Relaxed structures: Fm-3m MgS(100) on Fd-3m MgSc2S4(100)

4 cells of MgS(100) on 1 of MgSc2S4(100), with [01-1] along [011]; the film is strained by +2.6% and +2.6% in the plane and −1.3% along its normal. The learned potential PET-MAD placed the film on the substrate, for up to three pairs of terminations. DFT then relaxed up to 6 Å on each side of the interface, with the rest of the substrate held and the rest of the film rigid, and the same atoms of each slab alone.

The interface (35 Mg, 56 S and 14 Sc atoms), relaxed in r2SCAN+rVV10:
105
Lattice="7.5195 0 0 0 7.5195 0 0 0 50.4" pbc="T T F"
S 5.631 0.377 6.694
S 1.776 1.713 7.429
Sc 3.732 0.363 7.984
Mg 7.416 0.268 8.206
S 3.67 5.584 9.368
Sc 1.825 3.394 9.463
S 0.039 5.493 9.614
S 3.916 1.965 9.941
S 7.278 2.042 9.936
Sc 5.59 3.922 9.932
Mg 3.811 7.317 11.185
S 1.825 3.767 12.156
Sc 0.116 5.681 12.302
Sc 0.025 1.949 12.411
S 5.797 3.899 12.387
S 1.787 0.047 12.459
S 5.83 7.513 12.474
Mg 3.76 3.76 13.697
S 0 1.769 14.947
S 0 5.751 14.947
Sc 1.88 0 15.026
Sc 5.64 0 15.026
S 3.76 1.769 15.104
S 3.76 5.751 15.104
Mg 0 3.76 16.355
S 1.991 0 17.606
S 5.529 0 17.606
Sc 3.76 1.88 17.684
Sc 3.76 5.64 17.684
S 1.991 3.76 17.763
S 5.529 3.76 17.763
Mg 0 0 19.014
S 3.763 5.543 20.237
S 3.768 2.033 20.308
S 0.003 2.054 20.3
Sc 5.656 3.839 20.345
Sc 1.867 3.834 20.354
S 0.002 5.585 20.484
Mg 3.86 7.472 21.642
Sc 7.507 1.893 22.751
S 1.752 3.759 22.895
S 5.79 3.788 22.936
S 1.837 0.104 23.107
S 5.753 0.166 23.134
Sc 7.509 5.761 23.209
Mg 3.792 2.584 23.64
S 0.26 5.767 25.604
Sc 2.178 7.278 25.709
S 3.413 1.796 25.789
Mg 0.062 5.488 28.214
S 2.022 7.334 28.209
Mg 3.91 1.833 28.255
S 5.75 3.656 28.294
S 5.753 7.413 28.288
S 1.959 3.66 28.35
Mg 0.031 1.857 28.47
Mg 3.951 5.428 28.525
Mg 5.753 7.405 30.844
S 0.126 1.74 30.916
S 3.857 1.751 30.868
Mg 5.76 3.645 30.875
Mg 1.976 3.65 30.864
S 0.113 5.543 30.879
S 3.861 5.539 30.943
Mg 1.991 7.394 30.92
Mg 0.109 1.763 33.458
Mg 3.869 1.763 33.458
S 1.989 3.643 33.458
S 5.749 3.643 33.458
Mg 0.109 5.523 33.458
Mg 3.869 5.523 33.458
S 1.989 7.403 33.458
S 5.749 7.403 33.458
S 0.109 1.763 36.015
S 3.869 1.763 36.015
Mg 1.989 3.643 36.015
Mg 5.749 3.643 36.015
S 0.109 5.523 36.015
S 3.869 5.523 36.015
Mg 1.989 7.403 36.015
Mg 5.749 7.403 36.015
Mg 0.109 1.763 38.572
Mg 3.869 1.763 38.572
S 1.989 3.643 38.572
S 5.749 3.643 38.572
Mg 0.109 5.523 38.572
Mg 3.869 5.523 38.572
S 1.989 7.403 38.572
S 5.749 7.403 38.572
S 0.108 1.76 41.102
S 3.868 1.76 41.102
S 0.108 5.52 41.102
S 3.868 5.52 41.102
Mg 1.991 3.644 41.173
Mg 5.751 3.644 41.173
Mg 1.991 7.404 41.173
Mg 5.751 7.404 41.173
Mg 0.107 1.764 43.578
Mg 3.867 1.764 43.578
Mg 0.107 5.524 43.578
Mg 3.867 5.524 43.578
S 1.988 3.64 43.754
S 5.748 3.64 43.754
S 1.988 7.399 43.754
S 5.748 7.399 43.754

The strained slab of Fm-3m MgS(100) alone (28 Mg and 28 S atoms), relaxed in r2SCAN+rVV10:
56
Lattice="7.5195 0 0 0 7.5195 0 0 0 28.8" pbc="T T F"
S 2.002 3.632 6.661
S 5.762 3.632 6.661
S 2.002 7.392 6.661
S 5.762 7.392 6.661
Mg 0.121 1.755 6.837
Mg 3.881 1.755 6.837
Mg 0.121 5.515 6.837
Mg 3.881 5.515 6.837
Mg 2.003 3.635 9.242
Mg 5.763 3.635 9.242
Mg 2.003 7.394 9.242
Mg 5.763 7.394 9.242
S 0.123 1.753 9.313
S 3.883 1.753 9.313
S 0.123 5.513 9.313
S 3.883 5.513 9.313
Mg 0.124 1.756 11.843
Mg 3.884 1.756 11.843
S 2.004 3.636 11.843
S 5.764 3.636 11.843
Mg 0.124 5.516 11.843
Mg 3.884 5.516 11.843
S 2.004 7.396 11.843
S 5.764 7.396 11.843
S 0.124 1.756 14.4
S 3.884 1.756 14.4
Mg 2.004 3.636 14.4
Mg 5.764 3.636 14.4
S 0.124 5.516 14.4
S 3.884 5.516 14.4
Mg 2.004 7.396 14.4
Mg 5.764 7.396 14.4
Mg 0.124 1.756 16.957
Mg 3.884 1.756 16.957
S 2.004 3.636 16.957
S 5.764 3.636 16.957
Mg 0.124 5.516 16.957
Mg 3.884 5.516 16.957
S 2.004 7.396 16.957
S 5.764 7.396 16.957
S 0.123 1.752 19.486
S 3.883 1.752 19.486
S 0.123 5.512 19.486
S 3.883 5.512 19.486
Mg 2.006 3.636 19.558
Mg 5.766 3.636 19.558
Mg 2.006 7.396 19.558
Mg 5.766 7.396 19.558
Mg 0.122 1.757 21.963
Mg 3.882 1.757 21.963
Mg 0.122 5.517 21.963
Mg 3.882 5.517 21.963
S 2.003 3.632 22.139
S 5.763 3.632 22.139
S 2.003 7.392 22.139
S 5.763 7.392 22.139
